Relaxed surfaces of Pt3Ni5 (P4/mmm)

Miller indices refer to the conventional cell with roughly a = 3.8 Å, c = 7.2 Å. A slab's termination, or an adsorbate's site, needn't be the most stable one. Unless it was free, the lattice is the bulk crystal's, which may come from another functional.

A (112) slab (25 Ni and 15 Pt atoms, net moment 28.4 μB), relaxed in r2SCAN:
40
Lattice="5.3024 0 0 0 8.892 0 0 0 22.7883" pbc="T T F"
Ni 1.289 3.409 7.137
Ni 4.013 3.409 7.137
Pt 0 5.729 7.09
Pt 2.651 5.729 7.1
Ni 0 1.241 7.233
Pt 2.651 1.231 7.194
Ni 1.349 7.923 7.203
Ni 3.953 7.923 7.203
Ni 1.316 1.864 9.248
Ni 3.987 1.864 9.248
Pt 0 4.129 9.254
Pt 2.651 4.13 9.267
Ni 1.325 6.387 9.255
Ni 3.977 6.387 9.255
Pt 0 8.562 9.298
Ni 2.651 8.569 9.287
Ni 1.325 0.304 11.377
Ni 3.978 0.304 11.377
Pt 0 2.568 11.394
Pt 2.651 2.568 11.394
Ni 1.325 4.832 11.411
Ni 3.978 4.832 11.411
Ni 0 7.014 11.394
Pt 2.651 7.014 11.394
Pt 0 1.007 13.534
Pt 2.651 1.006 13.522
Ni 1.316 3.272 13.541
Ni 3.987 3.272 13.541
Pt 0 5.467 13.491
Ni 2.651 5.459 13.501
Ni 1.325 7.642 13.533
Ni 3.977 7.642 13.533
Ni 0 3.896 15.555
Pt 2.651 3.905 15.595
Ni 1.349 6.106 15.585
Ni 3.953 6.106 15.585
Ni 1.289 1.727 15.652
Ni 4.013 1.727 15.652
Pt 0 8.299 15.698
Pt 2.651 8.299 15.688

A (111) slab (25 Ni and 15 Pt atoms, net moment 27.7 μB), relaxed in r2SCAN with the first 16 atoms held:
40
Lattice="5.3024 0 0 2.6512 7.6145 0 0 0 26.0092" pbc="T T F"
Pt 2.651 4.845 10.838
Pt 5.302 4.845 10.838
Ni 1.326 2.667 11.443
Ni 3.977 2.667 11.443
Pt 2.651 0.576 12.081
Ni 5.302 0.576 12.081
Ni 3.977 6.1 12.718
Ni 6.628 6.1 12.718
Pt 2.651 3.922 13.323
Pt 5.302 3.922 13.323
Ni 1.326 1.744 13.929
Ni 3.977 1.744 13.929
Pt 2.651 7.268 14.566
Ni 5.302 7.268 14.566
Ni 3.977 5.177 15.203
Ni 6.628 5.177 15.203
Pt 2.651 2.385 7.272
Ni 5.302 2.383 7.294
Ni 1.331 0.322 7.81
Ni 3.971 0.322 7.81
Pt 2.651 5.834 8.288
Pt 5.302 5.822 8.3
Ni 1.306 3.641 8.969
Ni 3.996 3.641 8.969
Ni 2.651 1.523 9.652
Pt 5.302 1.504 9.659
Ni 3.969 7.006 10.217
Ni 6.636 7.006 10.217
Pt 2.651 3.003 15.8
Pt 5.302 3.002 15.802
Ni 1.336 0.814 16.43
Ni 3.966 0.814 16.43
Ni 2.651 6.283 17.018
Pt 5.302 6.268 17.058
Ni 3.925 4.253 17.68
Ni 6.68 4.253 17.68
Pt 2.651 2.07 18.332
Pt 5.302 2.092 18.329
Ni 3.915 7.568 18.681
Ni 6.69 7.568 18.681

A (113) slab (60 Ni and 36 Pt atoms, net moment 67.6 μB), relaxed in r2SCAN:
96
Lattice="5.3024 0 0 0 21.3741 0 0 0 24.8448" pbc="T T F"
Pt 2.651 0.432 7.234
Ni 0 0.482 7.313
Ni 1.308 2.548 7.584
Ni 3.994 2.548 7.584
Ni 1.319 13.338 7.579
Ni 3.983 13.338 7.579
Pt 0 15.505 7.931
Pt 2.651 15.529 7.936
Pt 0 4.785 7.976
Pt 2.651 4.817 8.005
Ni 1.337 6.92 8.526
Ni 3.965 6.92 8.526
Ni 1.291 17.616 8.478
Ni 4.011 17.616 8.478
Pt 0 19.736 8.783
Pt 2.651 9.063 8.948
Ni 2.651 19.783 8.879
Ni 0 9.055 8.985
Ni 1.286 11.183 9.229
Ni 4.016 11.183 9.229
Ni 1.323 0.536 9.338
Ni 3.98 0.536 9.338
Pt 0 13.401 9.706
Pt 2.651 13.397 9.696
Pt 0 2.784 9.786
Pt 2.651 2.819 9.837
Ni 1.322 4.999 10.243
Ni 3.98 4.999 10.243
Ni 1.333 15.675 10.176
Ni 3.969 15.675 10.176
Ni 0 17.82 10.645
Pt 2.651 17.861 10.632
Pt 0 7.121 10.701
Ni 2.651 7.139 10.703
Ni 1.311 19.99 11.016
Ni 3.991 19.99 11.016
Ni 1.309 9.3 11.079
Ni 3.993 9.3 11.079
Pt 0 0.812 11.534
Pt 0 11.524 11.544
Pt 2.651 11.523 11.55
Pt 2.651 0.832 11.565
Ni 1.335 13.726 11.96
Ni 3.968 13.726 11.96
Ni 1.323 3.039 12.061
Ni 3.98 3.039 12.061
Pt 0 15.846 12.387
Ni 2.651 15.862 12.387
Ni 0 5.182 12.458
Pt 2.651 5.197 12.458
Ni 1.329 18.005 12.783
Ni 3.974 18.005 12.783
Ni 1.316 7.317 12.885
Ni 3.986 7.317 12.885
Pt 0 9.521 13.295
Pt 2.651 9.519 13.3
Pt 0 20.211 13.28
Pt 2.651 20.231 13.311
Ni 1.34 1.054 13.828
Ni 3.962 1.054 13.828
Ni 1.342 11.744 13.766
Ni 3.96 11.744 13.766
Ni 0 13.905 14.141
Pt 2.651 13.923 14.144
Pt 0 3.183 14.213
Ni 2.651 3.223 14.199
Ni 1.329 16.045 14.601
Ni 3.974 16.045 14.601
Ni 1.318 5.369 14.669
Ni 3.985 5.369 14.669
Pt 0 18.225 15.008
Pt 0 7.647 15.149
Pt 2.651 7.642 15.139
Pt 2.651 18.26 15.059
Ni 1.328 20.508 15.507
Ni 3.974 20.508 15.507
Ni 1.365 9.861 15.615
Ni 3.938 9.861 15.615
Pt 0 11.981 15.896
Ni 2.651 11.989 15.86
Ni 0 1.261 15.966
Pt 2.651 1.308 16.062
Ni 1.314 14.124 16.319
Ni 3.988 14.124 16.319
Ni 1.36 3.428 16.367
Ni 3.942 3.428 16.367
Pt 0 16.227 16.84
Pt 0 5.515 16.909
Pt 2.651 5.539 16.914
Pt 2.651 16.259 16.869
Ni 1.332 7.706 17.266
Ni 3.97 7.706 17.266
Ni 1.343 18.495 17.261
Ni 3.96 18.495 17.261
Ni 2.651 20.562 17.532
Pt 0 20.612 17.61

A (110) slab (20 Ni and 12 Pt atoms, net moment 22 μB), relaxed in r2SCAN:
32
Lattice="5.3024 0 0 0 7.1381 0 0 0 24.8249" pbc="T T F"
Ni 1.264 5.313 7.369
Ni 4.038 5.313 7.369
Pt 0 0.085 8.397
Pt 2.651 0.076 8.391
Pt 2.651 3.55 8.493
Ni 0 3.556 8.514
Ni 1.331 1.829 9.763
Ni 3.972 1.829 9.763
Ni 1.324 5.314 9.792
Ni 3.978 5.314 9.792
Pt 2.651 0.002 11.096
Pt 0 3.524 11.126
Ni 2.651 3.542 11.111
Pt 0 7.13 11.082
Ni 1.334 1.826 12.435
Ni 3.968 1.826 12.435
Ni 1.317 5.312 12.39
Ni 3.985 5.312 12.39
Pt 2.651 0.008 13.743
Ni 0 3.596 13.714
Pt 2.651 3.614 13.699
Pt 0 7.136 13.729
Ni 1.327 1.824 15.033
Ni 3.975 1.824 15.033
Ni 1.32 5.309 15.062
Ni 3.982 5.309 15.062
Pt 0 3.588 16.332
Ni 2.651 3.582 16.311
Pt 0 7.062 16.433
Pt 2.651 7.053 16.428
Ni 1.387 1.826 17.456
Ni 3.915 1.826 17.456

A (112) slab with F added as an adsorbate (1 F, 50 Ni and 30 Pt atoms, net moment 56.4 μB), relaxed in r2SCAN with the first 48 atoms held:
81
Lattice="5.3024 8.892 0 -5.3024 8.892 0 0 0 22.7883" pbc="T T F"
Pt -2.651 5.729 5.85
Pt 0 5.729 5.84
Pt 2.651 5.729 5.85
Pt 0 14.621 5.84
Ni -1.289 3.409 5.887
Ni 1.289 3.409 5.887
Pt -2.651 10.123 5.944
Pt 2.651 10.123 5.944
Ni -1.289 12.301 5.887
Ni 1.289 12.301 5.887
Ni 0 1.241 5.983
Ni -3.953 7.923 5.953
Ni -1.349 7.923 5.953
Ni 1.349 7.923 5.953
Ni 3.953 7.923 5.953
Ni 0 10.133 5.983
Pt 0 4.129 8.004
Ni -1.325 6.387 8.005
Ni 1.325 6.387 8.005
Ni -2.651 8.569 8.037
Pt 0 8.562 8.048
Ni 2.651 8.569 8.037
Ni -3.987 10.756 7.998
Ni -1.316 10.756 7.998
Ni 1.316 10.756 7.998
Ni 3.987 10.756 7.998
Pt -2.651 13.022 8.017
Pt 0 13.021 8.004
Pt 2.651 13.022 8.017
Ni -1.325 15.279 8.005
Ni 1.325 15.279 8.005
Pt 0 17.454 8.048
Pt 0 2.568 10.144
Pt -2.651 7.014 10.144
Ni 0 7.014 10.144
Pt 2.651 7.014 10.144
Ni -3.978 9.196 10.127
Ni -1.325 9.196 10.127
Ni 1.325 9.196 10.127
Ni 3.978 9.196 10.127
Pt -2.651 11.46 10.144
Pt 0 11.46 10.144
Pt 2.651 11.46 10.144
Ni 0 15.906 10.144
Ni -1.325 4.832 10.161
Ni 1.325 4.832 10.161
Ni -1.325 13.724 10.161
Ni 1.325 13.724 10.161
Ni -2.651 5.464 12.245
Pt 0 5.476 12.23
Ni 2.651 5.464 12.245
Pt 0 0.994 12.27
Ni -1.299 3.27 12.28
Ni 1.299 3.27 12.28
Ni -3.985 7.633 12.273
Ni 3.985 7.633 12.272
Ni -1.332 7.652 12.275
Ni 1.332 7.652 12.275
Pt -2.642 9.919 12.296
Pt 0 9.914 12.302
Pt 2.641 9.919 12.296
Ni -1.336 12.151 12.314
Ni 1.336 12.151 12.314
Pt 0 14.311 12.255
Ni 0 3.9 14.305
Ni -1.349 6.117 14.327
Ni 1.349 6.117 14.327
Pt -2.721 12.833 14.329
Ni 0 12.838 14.319
Pt 2.721 12.832 14.328
Ni -1.359 15.004 14.316
Ni 1.358 15.004 14.316
Pt -2.658 8.296 14.437
Pt 0 8.251 14.415
Pt 2.658 8.297 14.437
Ni -4.033 10.619 14.399
Ni -1.4 10.599 14.42
Ni 1.399 10.598 14.42
Ni 4.033 10.619 14.399
Pt 0 17.184 14.433
F 0 11.353 15.674
